Relaxed structures: Ia-3 Dy2O3(110) on Pnma SnS(100)

2 cells of Dy2O3(110) on 9 of SnS(100), with [1-11] along [02-1]; the film is strained by +2.6% and −2.7% in the plane and −0.1% along its normal. The learned potential PET-MAD placed the film on the substrate, for up to three pairs of terminations. DFT then relaxed up to 6 Å on each side of the interface, with the rest of the substrate held and the rest of the film rigid, and the same atoms of each slab alone.

The interface (80 Dy, 120 O, 72 S and 72 Sn atoms), relaxed in r2SCAN+rVV10:
344
Lattice="-7.9245 4.4259 0 -11.8867 -13.2777 0 0 0 53.76" pbc="T T F"
Sn -16.844 -9.309 7.249
Sn -12.882 -9.309 7.249
Sn -8.92 -9.309 7.249
Sn -12.882 -4.883 7.249
Sn -8.92 -4.883 7.249
Sn -4.958 -4.883 7.249
Sn -8.92 -0.458 7.249
Sn -4.958 -0.458 7.249
Sn -0.995 -0.458 7.249
S -14.863 -11.043 7.613
S -10.901 -11.043 7.613
S -14.863 -6.617 7.613
S -10.901 -6.617 7.613
S -6.939 -6.617 7.613
S -10.901 -2.191 7.613
S -6.939 -2.191 7.613
S -2.977 -2.191 7.613
S -6.939 2.235 7.613
S -16.846 -8.843 9.814
S -12.884 -8.843 9.814
S -8.922 -8.843 9.814
S -12.884 -4.417 9.814
S -8.922 -4.417 9.814
S -4.96 -4.417 9.814
S -8.922 0.009 9.814
S -4.96 0.009 9.814
S -0.997 0.009 9.814
Sn -14.868 -11.539 10.162
Sn -10.906 -11.539 10.162
Sn -14.868 -7.113 10.162
Sn -10.906 -7.113 10.162
Sn -6.944 -7.113 10.162
Sn -10.906 -2.687 10.162
Sn -6.944 -2.687 10.162
Sn -2.982 -2.687 10.162
Sn -6.944 1.739 10.162
Sn -16.839 -10.508 12.86
Sn -12.877 -10.508 12.86
Sn -16.839 -6.082 12.86
Sn -12.877 -6.082 12.86
Sn -8.915 -6.082 12.86
Sn -12.877 -1.656 12.86
Sn -8.915 -1.656 12.86
Sn -4.953 -1.656 12.86
Sn -8.915 2.769 12.86
S -18.821 -8.782 13.206
S -14.858 -8.782 13.206
S -10.896 -8.782 13.206
S -14.858 -4.357 13.206
S -10.896 -4.357 13.206
S -6.934 -4.357 13.206
S -10.896 0.069 13.206
S -6.934 0.069 13.206
S -2.972 0.069 13.206
S -12.877 -10.995 15.45
S -16.839 -6.57 15.45
S -12.877 -6.57 15.45
S -8.915 -6.57 15.45
S -12.877 -2.144 15.45
S -8.915 -2.144 15.45
S -4.953 -2.144 15.45
S -8.915 2.282 15.45
S -4.953 2.282 15.45
Sn -18.821 -8.295 15.796
Sn -14.858 -8.295 15.796
Sn -10.896 -8.295 15.796
Sn -14.858 -3.869 15.796
Sn -10.896 -3.869 15.796
Sn -6.934 -3.869 15.796
Sn -10.896 0.557 15.796
Sn -6.934 0.557 15.796
Sn -2.972 0.557 15.796
Sn -16.839 -9.408 18.442
Sn -12.877 -9.408 18.442
Sn -8.915 -9.408 18.442
Sn -12.877 -4.983 18.442
Sn -8.915 -4.983 18.442
Sn -4.953 -4.983 18.442
Sn -8.915 -0.557 18.442
Sn -4.953 -0.557 18.442
Sn -0.991 -0.557 18.442
S -14.858 -11.134 18.788
S -10.896 -11.134 18.788
S -14.858 -6.708 18.788
S -10.896 -6.708 18.788
S -6.934 -6.708 18.788
S -10.896 -2.282 18.788
S -6.934 -2.282 18.788
S -2.972 -2.282 18.788
S -6.934 2.144 18.788
S -16.839 -8.921 21.032
S -12.877 -8.921 21.032
S -8.915 -8.921 21.032
S -12.877 -4.495 21.032
S -8.915 -4.495 21.032
S -4.953 -4.495 21.032
S -8.915 -0.069 21.032
S -4.953 -0.069 21.032
S -0.991 -0.069 21.032
Sn -10.896 -11.621 21.378
Sn -14.858 -7.195 21.378
Sn -10.896 -7.195 21.378
Sn -6.934 -7.195 21.378
Sn -10.896 -2.77 21.378
Sn -6.934 -2.77 21.378
Sn -2.972 -2.77 21.378
Sn -6.934 1.656 21.378
Sn -2.972 1.656 21.378
Sn -12.689 -10.536 23.942
Sn -16.724 -6.085 23.982
Sn -12.802 -5.995 24.014
Sn -8.991 -1.669 23.985
Sn -4.904 -1.567 24.007
Sn -4.933 2.6 24.025
Sn -9.008 2.908 24.011
Sn -9.099 -5.846 24.076
Sn -13.026 -1.505 24.069
S -10.947 0.172 24.24
S -14.788 -8.953 24.256
S -18.817 -8.758 24.305
S -10.736 -8.837 24.264
S -14.809 -4.286 24.411
S -11.02 -4.203 24.427
S -7.115 -4.114 24.421
S -6.999 0.106 24.414
S -3.003 0.13 24.386
S -12.682 -7.05 26.547
S -16.592 -6.818 26.537
S -12.507 -10.83 26.624
S -5.142 -2.069 26.633
S -5.034 2.48 26.57
S -8.996 -6.254 26.74
S -9.06 -1.737 26.709
S -13.174 -1.628 26.689
Sn -15.031 -9.018 26.756
Sn -18.532 -8.407 26.777
Sn -10.688 0.379 26.759
S -8.871 2.267 26.754
Sn -14.978 -3.48 26.912
Sn -6.979 -0.079 26.931
Sn -6.928 -4.011 27.007
Sn -10.796 -8.767 27.101
Sn -12.194 -4.809 27.721
Sn -2.475 -0.268 27.786
O -11.73 -8.936 29.284
O -13.263 -5.754 29.27
Dy -10.424 -2.145 29.308
O -3.383 -1.439 29.271
Dy -12.517 -11.058 29.393
O -10.761 -4.447 29.433
O -9.787 -0.059 29.421
Dy -13.808 -7.968 29.537
O -7.322 -7.206 29.531
O -0.996 0.002 29.494
Dy -6.98 3.009 29.525
Dy -8.875 -5.749 29.569
O -5.407 1.616 29.64
Dy -3.953 -3.602 29.67
Dy -15.257 -4.937 29.865
Dy -5.373 -0.52 29.863
O -14.289 -10.136 30.012
O -15.728 -7.114 29.987
O -5.898 -2.707 29.973
O -12.276 -1.371 29.975
O -17.674 -9.362 31.097
Dy -12.016 -5.409 31.128
O -11.361 -10.976 31.233
O -10.05 -6.605 31.218
O -7.674 -4.952 31.171
O -9.389 -2.173 31.212
Dy -2.151 -1.005 31.155
O -8.11 2.242 31.239
Dy -15.963 -10.88 31.271
Dy -6.002 -6.475 31.283
Dy -10.954 -8.696 31.376
Dy -8.976 0.155 31.405
O -8.86 -9.381 31.517
O -12.873 -7.437 31.532
O -13.917 -4.3 31.547
O -6.877 -0.54 31.533
O -4.019 0.129 31.545
Dy -17.15 -7.24 31.623
O -3.01 -3.025 31.598
Dy -7.247 -2.807 31.655
O -14.406 -10.286 32.938
O -12.429 -1.442 32.932
Dy -9.012 -5.58 33.007
O -11.133 -4.596 33.009
O -1.231 -0.155 33.013
Dy -7.049 3.284 32.989
O -15.557 -6.933 33.187
O -5.647 -2.504 33.202
Dy -12.404 -11.302 33.262
O -7.224 -6.832 33.311
Dy -15.357 -4.67 33.27
Dy -10.426 -2.463 33.252
Dy -5.451 -0.235 33.269
O -5.248 2.04 33.3
O -11.657 -9.186 33.485
Dy -13.777 -8.205 33.489
Dy -3.874 -3.788 33.524
O -9.687 -0.364 33.51
O -18.31 -7.939 33.577
O -8.414 -3.52 33.594
Dy -15.521 -10.963 34.869
O -8.891 -9.489 34.933
O -9.864 -6.308 34.95
Dy -13.54 -2.111 34.869
O -6.91 -0.637 34.933
O -7.883 2.544 34.95
O -13.945 -4.389 35.028
O -4.04 0.037 35.028
Dy -16.795 -7.303 35.114
Dy -11.822 -5.082 35.116
Dy -6.89 -2.877 35.114
Dy -1.917 -0.656 35.116
O -12.722 -7.124 35.202
O -2.817 -2.698 35.202
O -13.418 -11.654 35.281
O -15.142 -8.809 35.295
O -5.237 -4.383 35.295
O -11.437 -2.802 35.281
Dy -10.749 -8.34 35.363
Dy -8.768 0.511 35.363
O -18.264 -8.024 36.653
O -6.857 -6.649 36.742
Dy -15.443 -4.456 36.729
O -8.358 -3.598 36.653
Dy -5.537 -0.03 36.729
O -4.876 2.203 36.742
O -12.054 -9.35 36.892
O -10.073 -0.499 36.892
Dy -13.878 -7.991 36.98
Dy -8.924 -5.777 36.982
Dy -3.972 -3.565 36.98
Dy -6.942 3.075 36.982
O -15.698 -6.628 37.07
O -5.793 -2.202 37.07
Dy -12.312 -11.524 37.234
O -10.989 -4.904 37.223
Dy -10.331 -2.672 37.234
O -1.083 -0.478 37.223
O -9.491 -7.955 37.31
O -7.51 0.896 37.31
Dy -17.003 -7.638 38.599
Dy -7.097 -3.213 38.599
O -12.616 -7.172 38.666
O -14.338 -4.327 38.682
O -2.711 -2.746 38.666
O -4.433 0.099 38.682
Dy -15.933 -10.899 38.848
O -15.034 -8.857 38.76
Dy -10.961 -8.678 38.848
Dy -6.027 -6.473 38.848
O -5.129 -4.431 38.76
Dy -8.98 0.173 38.848
O -13.809 -11.591 38.935
O -11.828 -2.739 38.935
O -10.939 -10.917 39.03
O -17.889 -9.67 39.013
O -7.984 -5.244 39.013
O -8.957 -2.066 39.03
Dy -12.237 -5.02 39.094
Dy -2.331 -0.594 39.094
O -9.443 -8.071 40.387
O -7.462 0.781 40.387
Dy -13.986 -7.789 40.46
O -16.09 -6.791 40.474
Dy -4.08 -3.363 40.46
O -6.185 -2.365 40.474
O -10.61 -4.723 40.622
O -0.705 -0.298 40.622
Dy -12.391 -11.311 40.713
Dy -15.365 -4.672 40.714
Dy -10.41 -2.459 40.713
Dy -5.459 -0.246 40.714
O -12.194 -9.046 40.803
O -10.213 -0.194 40.803
O -6.715 -6.979 40.955
Dy -8.818 -5.981 40.965
O -13.361 -5.699 41.041
O -3.455 -1.273 41.041
O -4.734 1.872 40.955
Dy -6.837 2.871 40.965
Dy -10.546 -8.742 42.33
Dy -8.565 0.11 42.33
O -13.867 -11.709 42.383
O -14.838 -8.554 42.398
O -4.933 -4.128 42.398
O -11.886 -2.858 42.383
O -10.97 -11.044 42.469
O -8.989 -2.193 42.469
Dy -16.774 -7.297 42.563
Dy -11.837 -5.107 42.58
Dy -6.869 -2.871 42.563
Dy -1.932 -0.681 42.58
O -17.677 -9.342 42.684
O -7.771 -4.917 42.684
Dy -15.731 -10.56 42.801
O -10.17 -6.59 42.767
Dy -5.826 -6.134 42.801
O -16.361 -5.019 42.784
O -6.456 -0.593 42.784
O -8.189 2.261 42.767
O -11.846 -8.896 44.13
O -13.331 -5.848 44.14
O -3.425 -1.422 44.14
O -9.865 -0.044 44.13
Dy -12.48 -11.137 44.173
Dy -10.498 -2.285 44.173
O -7.119 -7.128 44.406
O -5.138 1.724 44.406
Dy -13.892 -8.018 44.467
O -10.805 -4.428 44.532
Dy -3.986 -3.592 44.467
O -0.9 -0.002 44.532
Dy -8.975 -5.751 44.583
Dy -6.994 3.101 44.583
O -15.976 -7.155 44.688
O -6.07 -2.729 44.688
O -14.453 -10.202 44.816
Dy -15.319 -4.881 44.843
O -12.472 -1.35 44.816
Dy -5.413 -0.455 44.843
O -11.319 -11 46.039
O -10.235 -6.725 46.023
Dy -12.145 -5.563 45.998
O -9.338 -2.148 46.039
Dy -2.24 -1.137 45.998
O -8.254 2.127 46.023
Dy -15.934 -10.932 46.17
Dy -11.018 -8.709 46.162
Dy -6.028 -6.506 46.17
Dy -9.037 0.143 46.162
O -17.453 -9.405 46.261
O -7.548 -4.979 46.261
O -8.933 -9.519 46.375
O -12.935 -7.589 46.414
Dy -17.294 -7.225 46.394
O -3.03 -3.163 46.414
Dy -7.388 -2.799 46.394
O -6.952 -0.667 46.375
O -13.744 -4.161 46.485
O -3.839 0.265 46.485

The strained slab of Ia-3 Dy2O3(110) alone (80 Dy and 120 O atoms), relaxed in r2SCAN+rVV10:
200
Lattice="-7.9245 4.4259 0 -11.8867 -13.2777 0 0 0 30.24" pbc="T T F"
O -13.351 -5.876 6.515
O -3.446 -1.451 6.515
O -11.789 -8.948 6.595
O -9.808 -0.097 6.595
Dy -12.471 -11.024 6.708
O -7.37 -7.238 6.709
Dy -10.489 -2.173 6.707
O -5.388 1.614 6.71
O -10.583 -4.361 6.765
O -0.678 0.065 6.765
Dy -13.809 -7.949 6.922
Dy -8.915 -5.789 6.927
Dy -3.904 -3.523 6.922
Dy -6.935 3.063 6.927
O -15.849 -7.131 7.132
Dy -15.205 -4.937 7.099
O -5.943 -2.705 7.132
Dy -5.299 -0.511 7.099
O -14.325 -10.204 7.181
O -12.343 -1.353 7.181
Dy -12.021 -5.367 8.21
Dy -2.116 -0.941 8.21
O -17.597 -9.383 8.43
O -7.691 -4.958 8.43
O -11.364 -10.965 8.523
Dy -15.925 -10.902 8.524
O -10.069 -6.613 8.506
Dy -6.019 -6.476 8.524
O -9.383 -2.113 8.523
O -8.088 2.239 8.506
Dy -10.956 -8.69 8.636
Dy -8.975 0.162 8.636
O -8.847 -9.383 8.776
O -12.882 -7.43 8.826
O -13.904 -4.28 8.773
O -2.977 -3.004 8.826
O -6.866 -0.531 8.776
O -3.998 0.146 8.773
Dy -17.136 -7.216 8.881
Dy -7.23 -2.79 8.881
O -14.41 -10.284 10.162
O -11.145 -4.583 10.237
O -12.429 -1.432 10.162
O -1.24 -0.157 10.237
Dy -9.038 -5.563 10.279
Dy -7.056 3.289 10.279
O -15.55 -6.934 10.431
O -5.645 -2.508 10.431
Dy -12.408 -11.316 10.525
Dy -15.346 -4.663 10.512
Dy -10.427 -2.464 10.525
Dy -5.441 -0.237 10.512
O -7.229 -6.827 10.561
O -5.248 2.025 10.561
O -11.664 -9.193 10.752
Dy -13.765 -8.201 10.759
O -18.315 -7.936 10.841
Dy -3.86 -3.775 10.759
O -8.41 -3.511 10.841
O -9.682 -0.341 10.752
Dy -15.522 -10.96 12.118
Dy -13.541 -2.109 12.118
O -8.891 -9.486 12.183
O -9.864 -6.306 12.199
O -6.91 -0.635 12.183
O -7.883 2.546 12.199
O -13.946 -4.387 12.278
O -4.04 0.039 12.278
Dy -16.796 -7.301 12.363
Dy -11.822 -5.08 12.366
Dy -6.89 -2.875 12.363
Dy -1.917 -0.654 12.366
O -13.418 -11.652 12.531
O -15.143 -8.807 12.545
O -12.723 -7.122 12.451
O -5.237 -4.381 12.545
O -11.437 -2.8 12.531
O -2.817 -2.696 12.451
Dy -10.749 -8.338 12.613
Dy -8.768 0.514 12.613
O -18.264 -8.021 13.903
O -8.359 -3.595 13.903
O -6.858 -6.647 13.992
Dy -15.443 -4.454 13.979
Dy -5.538 -0.028 13.979
O -4.877 2.205 13.992
O -12.055 -9.348 14.142
O -10.074 -0.496 14.142
Dy -13.878 -7.989 14.23
Dy -8.924 -5.775 14.232
Dy -3.972 -3.563 14.23
Dy -6.943 3.077 14.232
O -15.699 -6.626 14.319
O -5.793 -2.2 14.319
Dy -12.312 -11.522 14.483
O -10.989 -4.901 14.472
Dy -10.331 -2.67 14.483
O -1.084 -0.475 14.472
O -9.491 -7.953 14.559
O -7.51 0.899 14.559
Dy -17.003 -7.636 15.849
Dy -7.097 -3.21 15.849
O -12.617 -7.169 15.916
O -14.339 -4.325 15.932
O -2.711 -2.744 15.916
O -4.433 0.101 15.932
O -15.035 -8.855 16.009
O -5.129 -4.429 16.009
Dy -15.933 -10.897 16.098
Dy -10.961 -8.676 16.098
Dy -6.028 -6.471 16.098
Dy -8.98 0.176 16.098
O -13.81 -11.588 16.184
O -11.829 -2.737 16.184
O -10.939 -10.915 16.279
O -17.889 -9.668 16.263
O -7.984 -5.242 16.263
Dy -12.237 -5.018 16.343
O -8.958 -2.063 16.279
Dy -2.332 -0.592 16.343
O -9.444 -8.069 17.636
O -7.463 0.783 17.636
Dy -13.986 -7.787 17.71
O -16.091 -6.789 17.723
Dy -4.081 -3.361 17.71
O -6.185 -2.363 17.723
O -10.611 -4.721 17.872
O -0.705 -0.295 17.872
Dy -12.391 -11.309 17.963
Dy -15.365 -4.669 17.963
Dy -10.41 -2.457 17.963
Dy -5.459 -0.243 17.963
O -12.194 -9.044 18.053
O -10.213 -0.192 18.053
O -6.715 -6.977 18.205
Dy -8.818 -5.979 18.215
O -4.734 1.875 18.205
Dy -6.837 2.873 18.215
O -13.361 -5.697 18.29
O -3.456 -1.271 18.29
O -13.868 -11.707 19.632
Dy -10.546 -8.739 19.579
O -14.838 -8.551 19.648
O -4.933 -4.125 19.648
O -11.886 -2.855 19.632
Dy -8.565 0.112 19.579
O -10.97 -11.042 19.718
O -8.989 -2.19 19.718
Dy -16.774 -7.295 19.812
Dy -11.837 -5.105 19.829
Dy -6.869 -2.869 19.812
Dy -1.932 -0.679 19.829
O -17.677 -9.34 19.933
O -7.772 -4.914 19.933
O -10.17 -6.588 20.016
O -16.362 -5.017 20.034
O -6.456 -0.591 20.034
O -8.189 2.264 20.016
Dy -15.732 -10.558 20.051
Dy -5.826 -6.132 20.051
Dy -12.48 -11.135 21.423
O -11.846 -8.894 21.38
O -13.331 -5.846 21.389
Dy -10.499 -2.283 21.423
O -3.426 -1.42 21.389
O -9.865 -0.042 21.38
Dy -13.892 -8.016 21.717
O -7.119 -7.125 21.655
Dy -3.986 -3.59 21.717
O -5.138 1.726 21.655
Dy -8.975 -5.748 21.832
O -10.805 -4.425 21.781
O -0.9 0 21.781
Dy -6.994 3.104 21.832
O -15.976 -7.153 21.938
O -6.071 -2.727 21.938
O -14.453 -10.199 22.066
Dy -15.319 -4.879 22.093
O -12.472 -1.348 22.066
Dy -5.413 -0.453 22.093
Dy -12.146 -5.561 23.247
Dy -2.24 -1.135 23.247
O -11.32 -10.998 23.288
O -10.235 -6.722 23.273
O -9.339 -2.146 23.288
O -8.254 2.13 23.273
Dy -15.934 -10.93 23.42
Dy -11.019 -8.706 23.412
Dy -6.029 -6.504 23.42
Dy -9.038 0.145 23.412
O -17.453 -9.403 23.51
O -7.548 -4.977 23.51
O -8.934 -9.517 23.624
Dy -17.294 -7.223 23.644
Dy -7.389 -2.797 23.644
O -6.952 -0.665 23.624
O -12.936 -7.586 23.664
O -13.745 -4.158 23.735
O -3.03 -3.16 23.664
O -3.839 0.267 23.735

The interface (80 Dy, 120 O, 72 S and 72 Sn atoms), relaxed in r2SCAN+rVV10:
344
Lattice="-7.9245 4.4259 0 -11.8867 -13.2777 0 0 0 53.76" pbc="T T F"
Sn -16.844 -9.309 7.166
Sn -12.882 -9.309 7.166
Sn -8.92 -9.309 7.166
Sn -12.882 -4.883 7.166
Sn -8.92 -4.883 7.166
Sn -4.958 -4.883 7.166
Sn -8.92 -0.458 7.166
Sn -4.958 -0.458 7.166
Sn -0.995 -0.458 7.166
S -14.863 -11.043 7.53
S -10.901 -11.043 7.53
S -14.863 -6.617 7.53
S -10.901 -6.617 7.53
S -6.939 -6.617 7.53
S -10.901 -2.191 7.53
S -6.939 -2.191 7.53
S -2.977 -2.191 7.53
S -6.939 2.235 7.53
S -16.846 -8.843 9.73
S -12.884 -8.843 9.73
S -8.922 -8.843 9.73
S -12.884 -4.417 9.73
S -8.922 -4.417 9.73
S -4.96 -4.417 9.73
S -8.922 0.009 9.73
S -4.96 0.009 9.73
S -0.997 0.009 9.73
Sn -14.868 -11.539 10.078
Sn -10.906 -11.539 10.078
Sn -14.868 -7.113 10.078
Sn -10.906 -7.113 10.078
Sn -6.944 -7.113 10.078
Sn -10.906 -2.687 10.078
Sn -6.944 -2.687 10.078
Sn -2.982 -2.687 10.078
Sn -6.944 1.739 10.078
Sn -16.839 -10.508 12.777
Sn -12.877 -10.508 12.777
Sn -16.839 -6.082 12.777
Sn -12.877 -6.082 12.777
Sn -8.915 -6.082 12.777
Sn -12.877 -1.656 12.777
Sn -8.915 -1.656 12.777
Sn -4.953 -1.656 12.777
Sn -8.915 2.769 12.777
S -18.821 -8.782 13.123
S -14.858 -8.782 13.123
S -10.896 -8.782 13.123
S -14.858 -4.357 13.123
S -10.896 -4.357 13.123
S -6.934 -4.357 13.123
S -10.896 0.069 13.123
S -6.934 0.069 13.123
S -2.972 0.069 13.123
S -12.877 -10.995 15.367
S -16.839 -6.57 15.367
S -12.877 -6.57 15.367
S -8.915 -6.57 15.367
S -12.877 -2.144 15.367
S -8.915 -2.144 15.367
S -4.953 -2.144 15.367
S -8.915 2.282 15.367
S -4.953 2.282 15.367
Sn -18.821 -8.295 15.713
Sn -14.858 -8.295 15.713
Sn -10.896 -8.295 15.713
Sn -14.858 -3.869 15.713
Sn -10.896 -3.869 15.713
Sn -6.934 -3.869 15.713
Sn -10.896 0.557 15.713
Sn -6.934 0.557 15.713
Sn -2.972 0.557 15.713
Sn -16.839 -9.408 18.358
Sn -12.877 -9.408 18.358
Sn -8.915 -9.408 18.358
Sn -12.877 -4.983 18.358
Sn -8.915 -4.983 18.358
Sn -4.953 -4.983 18.358
Sn -8.915 -0.557 18.358
Sn -4.953 -0.557 18.358
Sn -0.991 -0.557 18.358
S -14.858 -11.134 18.705
S -10.896 -11.134 18.705
S -14.858 -6.708 18.705
S -10.896 -6.708 18.705
S -6.934 -6.708 18.705
S -10.896 -2.282 18.705
S -6.934 -2.282 18.705
S -2.972 -2.282 18.705
S -6.934 2.144 18.705
S -16.839 -8.921 20.949
S -12.877 -8.921 20.949
S -8.915 -8.921 20.949
S -12.877 -4.495 20.949
S -8.915 -4.495 20.949
S -4.953 -4.495 20.949
S -8.915 -0.069 20.949
S -4.953 -0.069 20.949
S -0.991 -0.069 20.949
Sn -10.896 -11.621 21.295
Sn -14.858 -7.195 21.295
Sn -10.896 -7.195 21.295
Sn -6.934 -7.195 21.295
Sn -10.896 -2.77 21.295
Sn -6.934 -2.77 21.295
Sn -2.972 -2.77 21.295
Sn -6.934 1.656 21.295
Sn -2.972 1.656 21.295
Sn -8.936 -1.567 23.78
Sn -4.795 -1.66 23.874
Sn -12.835 -1.538 23.877
Sn -8.965 2.746 23.938
Sn -12.747 -10.522 23.988
Sn -8.92 -6.08 24.012
Sn -16.936 -6.003 24.006
Sn -12.865 -6.03 24.065
S -10.876 0.131 24.101
S -6.808 0.115 24.123
Sn -4.9 2.643 24.06
S -14.786 -8.816 24.179
S -6.934 -4.312 24.235
S -2.944 0.052 24.247
S -10.897 -4.266 24.268
S -18.771 -8.855 24.387
S -10.916 -8.783 24.4
S -14.901 -4.303 24.37
S -8.751 -1.889 26.394
S -8.83 2.177 26.48
S -12.866 -11.078 26.632
S -16.75 -6.755 26.616
S -8.842 -6.359 26.578
S -4.939 -2.235 26.557
S -12.918 -2.063 26.569
Sn -7.084 0.087 26.61
Sn -15.018 -8.701 26.657
S -12.901 -5.99 26.764
Sn -11.153 -3.956 26.826
Sn -7.065 -3.922 26.799
Sn -14.909 -3.687 26.834
S -4.74 2.52 26.786
Sn -18.756 -8.366 26.874
Sn -10.733 0.586 27.085
Sn -2.903 0.532 27.291
Sn -11.377 -7.742 27.875
Dy -14.845 -6.615 29.271
O -10.451 -6.311 29.311
O -10.936 1.038 29.27
O -2.381 1.12 29.322
O -12.847 -7.843 29.409
O -12.223 -3.383 29.429
Dy -5.007 -2.258 29.371
O -8.267 2.717 29.516
Dy -13.801 -9.922 29.57
Dy -11.889 -1.19 29.566
Dy -6.804 1.18 29.646
Dy -8.737 -7.727 29.655
O -6.73 -1.002 29.716
O -16.542 -5.409 29.821
Dy -12.105 -12.858 29.911
O -15.562 -8.485 29.889
O -5.701 -4.168 29.863
Dy -10.16 -4.06 29.854
O -9.89 -1.856 29.895
O -11.84 -10.622 29.964
O -7.244 -7.082 31.018
O -5.272 1.774 31.011
Dy -9.812 2.021 30.989
Dy -11.815 -6.853 31.142
O -13.892 -5.865 31.12
O -3.985 -1.409 31.114
Dy -10.18 -10.383 31.323
O -18.345 -8.208 31.314
O -8.454 -3.819 31.288
Dy -8.247 -1.542 31.28
Dy -13.194 -3.733 31.388
Dy -3.314 0.722 31.415
O -8.022 0.755 31.447
O -9.964 -8.058 31.466
O -14.457 -10.458 31.634
Dy -16.53 -9.405 31.645
Dy -6.627 -4.993 31.671
O -11.177 -4.769 31.7
O -12.485 -1.623 31.665
O -1.317 -0.263 31.709
Dy -8.379 -7.816 33.044
Dy -6.428 1.031 33.022
O -10.629 1.285 33.04
O -11.636 -10.766 33.096
O -12.626 -7.587 33.08
O -9.66 -1.918 33.084
Dy -14.592 -6.361 33.25
O -16.704 -5.653 33.184
Dy -4.666 -1.93 33.245
O -6.802 -1.235 33.156
Dy -19.549 -8.56 33.274
Dy -9.638 -4.132 33.266
O -15.484 -8.396 33.363
O -8.002 -5.661 33.442
O -14.216 -4.084 33.417
O -5.573 -3.959 33.366
O -4.317 0.358 33.41
O -6.023 3.191 33.43
Dy -13.496 -9.627 33.499
Dy -11.506 -0.755 33.493
O -11.119 -4.875 34.785
O -1.214 -0.449 34.785
Dy -10.28 -10.159 34.86
O -9.618 -7.927 34.874
Dy -8.298 -1.308 34.86
O -7.637 0.925 34.874
O -14.815 -10.628 35.024
O -12.834 -1.776 35.024
Dy -16.639 -9.269 35.111
Dy -11.684 -7.055 35.113
Dy -6.733 -4.843 35.111
Dy -9.703 1.797 35.113
O -18.459 -7.906 35.201
O -8.554 -3.48 35.201
O -12.252 -9.233 35.441
O -13.75 -6.181 35.354
Dy -13.092 -3.95 35.365
O -3.844 -1.755 35.354
O -10.271 -0.381 35.441
Dy -3.186 0.476 35.365
Dy -9.858 -4.49 36.73
Dy -7.877 4.362 36.73
O -9.175 -10.03 36.813
O -15.377 -8.449 36.798
O -5.472 -4.023 36.798
O -7.194 -1.179 36.813
O -7.89 -5.708 36.891
O -5.909 3.143 36.891
Dy -13.722 -9.956 36.979
Dy -8.788 -7.751 36.98
Dy -11.741 -1.104 36.979
Dy -6.807 1.101 36.98
O -10.745 -6.522 37.145
O -14.589 -4.016 37.066
O -4.684 0.41 37.066
O -8.764 2.33 37.145
O -13.7 -12.195 37.161
Dy -14.998 -6.297 37.225
O -11.719 -3.343 37.161
Dy -5.092 -1.872 37.225
O -12.204 -9.348 38.518
O -10.223 -0.497 38.518
Dy -16.747 -9.067 38.591
O -18.851 -8.068 38.605
Dy -6.841 -4.641 38.591
O -8.946 -3.642 38.605
Dy -10.201 -10.375 38.845
O -13.371 -6.001 38.753
Dy -13.171 -3.737 38.845
O -3.466 -1.575 38.753
Dy -8.22 -1.523 38.845
Dy -3.265 0.689 38.845
O -14.955 -10.323 38.935
O -12.973 -1.472 38.935
O -9.476 -8.257 39.087
Dy -11.579 -7.259 39.096
O -7.495 0.595 39.087
Dy -9.598 1.593 39.096
O -16.122 -6.977 39.172
O -6.216 -2.551 39.172
Dy -13.33 -10.027 40.464
O -17.578 -9.799 40.546
O -7.672 -5.373 40.546
O -14.624 -4.127 40.529
Dy -11.349 -1.175 40.464
O -4.718 0.299 40.529
O -11.754 -3.454 40.624
O -1.848 0.972 40.624
Dy -19.536 -8.572 40.712
Dy -14.604 -6.368 40.71
Dy -9.63 -4.147 40.712
Dy -4.698 -1.942 40.71
O -10.531 -6.189 40.797
O -8.549 2.663 40.797
O -11.226 -10.719 40.877
O -12.951 -7.874 40.891
O -9.245 -1.867 40.877
O -10.969 0.978 40.891
Dy -8.557 -7.405 40.959
Dy -6.576 1.447 40.959
O -16.089 -7.069 42.233
O -6.183 -2.643 42.233
O -14.577 -10.133 42.325
Dy -13.249 -3.51 42.326
O -12.595 -1.282 42.325
Dy -3.343 0.916 42.326
O -9.856 -8.412 42.516
O -7.875 0.44 42.516
Dy -16.649 -9.268 42.558
Dy -11.671 -7.045 42.571
O -13.495 -5.683 42.644
Dy -6.744 -4.843 42.558
O -3.589 -1.257 42.644
Dy -9.69 1.806 42.571
Dy -10.12 -10.594 42.806
Dy -8.139 -1.742 42.806
O -18.712 -8.395 42.853
O -7.317 -7.025 42.926
O -8.807 -3.969 42.853
O -5.336 1.827 42.926
Dy -14.766 -6.665 44.208
Dy -4.861 -2.239 44.208
O -12.838 -7.914 44.303
O -10.419 -6.231 44.31
O -12.094 -3.367 44.258
O -10.857 0.937 44.303
O -2.188 1.059 44.258
O -8.438 2.621 44.31
Dy -13.725 -9.945 44.455
Dy -11.744 -1.094 44.455
O -11.59 -10.672 44.59
O -15.701 -8.721 44.559
Dy -8.778 -7.739 44.566
O -5.796 -4.295 44.559
O -9.609 -1.82 44.59
Dy -6.796 1.112 44.566
O -16.686 -5.573 44.656
O -6.78 -1.147 44.656
Dy -11.963 -12.956 44.877
Dy -9.982 -4.105 44.877
O -7.208 -7.047 45.941
O -5.227 1.805 45.941
Dy -11.783 -6.766 46.003
O -13.838 -5.788 45.967
O -3.933 -1.362 45.967
Dy -9.802 2.086 46.003
Dy -10.197 -10.361 46.175
Dy -13.101 -3.716 46.18
Dy -8.216 -1.509 46.175
Dy -3.195 0.71 46.18
O -18.172 -8.123 46.347
O -8.267 -3.697 46.347
Dy -16.488 -9.526 46.379
O -10.262 -8.254 46.395
Dy -6.582 -5.1 46.379
O -8.281 0.598 46.395
O -14.492 -10.387 46.5
O -12.511 -1.535 46.5
O -11.248 -4.757 46.571
O -1.343 -0.332 46.571
